Relaxed structures from a DFT study of interstitial H in BN (P63/mmc); at the measured lattice

They can include metastable forms, forms that only their symmetry keeps from distorting, and reference structures, such as a clean host or a free molecule. Many lattices were held, and may come from another functional. Learned potentials proposed many of the starting structures, and made any amorphous part.

A supercell with the defect (84 B, 1 H and 84 N atoms, charge +1), relaxed in r2SCAN:
169
Lattice="-8.764 6.5056 -6.661 -8.764 6.5056 6.661 8.764 6.5056 -6.661" pbc="T T T"
N 0.003 11.588 -11.647
B -1.248 12.311 -11.646
N -1.249 13.756 -11.649
B -6.261 9.396 -8.321
B -3.758 9.394 -8.324
B -1.254 9.392 -8.319
B 1.253 9.392 -8.319
B 3.757 9.394 -8.324
N -5.009 10.117 -8.325
N -2.504 10.117 -8.316
N 0 10.117 -8.304
N 2.504 10.117 -8.317
B -5.009 11.563 -8.326
B -2.506 11.562 -8.318
B 0 11.562 -8.317
N -6.26 12.286 -8.327
N -3.756 12.285 -8.321
N -1.252 12.285 -8.303
B -6.259 13.731 -8.322
B -3.756 13.731 -8.324
B -1.253 13.733 -8.318
N -5.008 14.454 -8.323
N -2.504 14.454 -8.321
B -5.005 15.899 -8.317
N -6.26 16.623 -8.307
N -6.257 5.082 -4.989
N -3.755 5.079 -5
N -1.249 5.074 -5.007
N 1.256 5.074 -5.007
N 3.761 5.079 -5
N 6.264 5.082 -4.989
B -7.509 5.806 -4.985
B -5.006 5.803 -4.994
B -2.503 5.795 -5.006
B 0.003 5.791 -5.009
B 2.51 5.795 -5.006
B 5.013 5.803 -4.994
N -5.004 7.249 -4.995
N -2.502 7.242 -5.01
N 0.003 7.24 -5.016
N 2.509 7.242 -5.01
N 5.011 7.249 -4.995
N -7.509 7.251 -4.988
B -1.252 7.949 -5.018
B 1.258 7.949 -5.018
B -8.761 7.974 -4.988
B -6.258 7.973 -4.992
B -3.754 7.967 -5.003
B 3.761 7.967 -5.003
B 6.264 7.973 -4.992
N -8.761 9.419 -4.992
N -6.256 9.418 -4.996
N -3.75 9.417 -5.003
N -1.249 9.408 -5.009
N 1.256 9.408 -5.009
N 3.757 9.417 -5.003
B -10.012 10.142 -4.995
B -7.51 10.142 -4.995
B -5.009 10.141 -5.003
B -2.509 10.133 -5.005
B 0.003 10.068 -4.972
B 2.516 10.133 -5.005
N -10.011 11.587 -4.997
N -7.51 11.587 -4.997
N -5.008 11.586 -5.01
N -2.506 11.586 -5.012
B -8.761 12.311 -4.995
B -6.263 12.311 -5.002
B -3.771 12.314 -5.018
B -1.31 12.341 -4.975
N -8.761 13.756 -4.993
N -6.259 13.755 -4.999
N -3.757 13.755 -5.015
N -1.254 13.755 -5.012
B -10.01 14.479 -4.993
B -7.511 14.479 -4.992
B -5.013 14.481 -5.004
B -2.517 14.487 -5.019
N -10.011 15.925 -4.989
N -7.51 15.925 -4.989
N -5.008 15.924 -4.998
B -8.761 16.648 -4.986
B -6.26 16.648 -4.99
N 0.004 11.583 -4.736
H 0.004 11.587 -3.693
B -2.504 2.891 -1.66
B 0 2.893 -1.656
N -3.756 3.612 -1.664
N -1.252 3.613 -1.663
N 1.251 3.613 -1.663
B -6.259 5.056 -1.657
B -3.756 5.057 -1.665
B -1.252 5.059 -1.664
B 1.252 5.059 -1.664
N -5.008 5.78 -1.66
N -2.504 5.781 -1.666
N 0 5.782 -1.665
B -7.512 7.227 -1.657
B -5.009 7.225 -1.663
B -2.506 7.225 -1.661
B 0 7.225 -1.656
N -8.764 7.949 -1.655
N -6.261 7.949 -1.66
N -3.757 7.949 -1.662
N -1.253 7.95 -1.655
N 1.252 7.95 -1.655
B -11.267 9.395 -1.665
B -8.764 9.395 -1.665
B -6.262 9.395 -1.665
B -3.759 9.393 -1.657
N -12.52 10.117 -1.663
N -10.016 10.117 -1.665
N -7.513 10.117 -1.665
N -5.009 10.117 -1.663
B -12.518 11.562 -1.661
B -10.016 11.563 -1.668
B -7.512 11.563 -1.668
B -5.01 11.562 -1.662
N -13.773 12.286 -1.655
N -11.268 12.286 -1.666
N -8.764 12.286 -1.667
N -6.26 12.286 -1.666
N -3.756 12.286 -1.655
B -13.772 13.732 -1.656
B -11.269 13.731 -1.665
B -8.764 13.731 -1.665
B -6.26 13.731 -1.665
B -3.757 13.732 -1.656
N -15.025 14.455 -1.655
N -12.521 14.454 -1.663
N -10.017 14.454 -1.661
N -7.512 14.454 -1.661
N -5.008 14.454 -1.663
N -2.504 14.455 -1.655
N -7.513 5.78 -1.642
B -1.256 9.391 -1.635
B 1.256 9.391 -1.635
N -2.505 10.117 -1.646
N 0 10.119 -1.626
B -15.019 11.561 -1.636
B -2.509 11.561 -1.636
B 0 11.563 -1.572
N -1.251 12.285 -1.628
B -1.253 13.737 -1.636
N -6.25 5.081 1.649
B -4.986 5.809 1.643
N -7.503 7.25 1.649
N -5 7.249 1.646
B -6.24 7.981 1.642
N -11.268 9.417 1.649
N -6.253 9.417 1.649
N -2.501 2.913 1.665
B -3.748 3.635 1.658
N -3.749 5.081 1.651
B -7.447 5.835 1.686
B -2.494 5.806 1.659
N -2.498 7.25 1.662
B -8.76 7.978 1.653
B -3.744 7.975 1.657
N -8.761 9.411 1.653
N -3.75 9.418 1.662
B -12.523 10.142 1.658
B -10.016 10.137 1.652
B -7.505 10.137 1.652
B -4.999 10.142 1.658
B -2.497 10.142 1.67
N -7.514 5.78 5.033
B -7.511 7.232 5.025
N -8.764 7.95 5.014
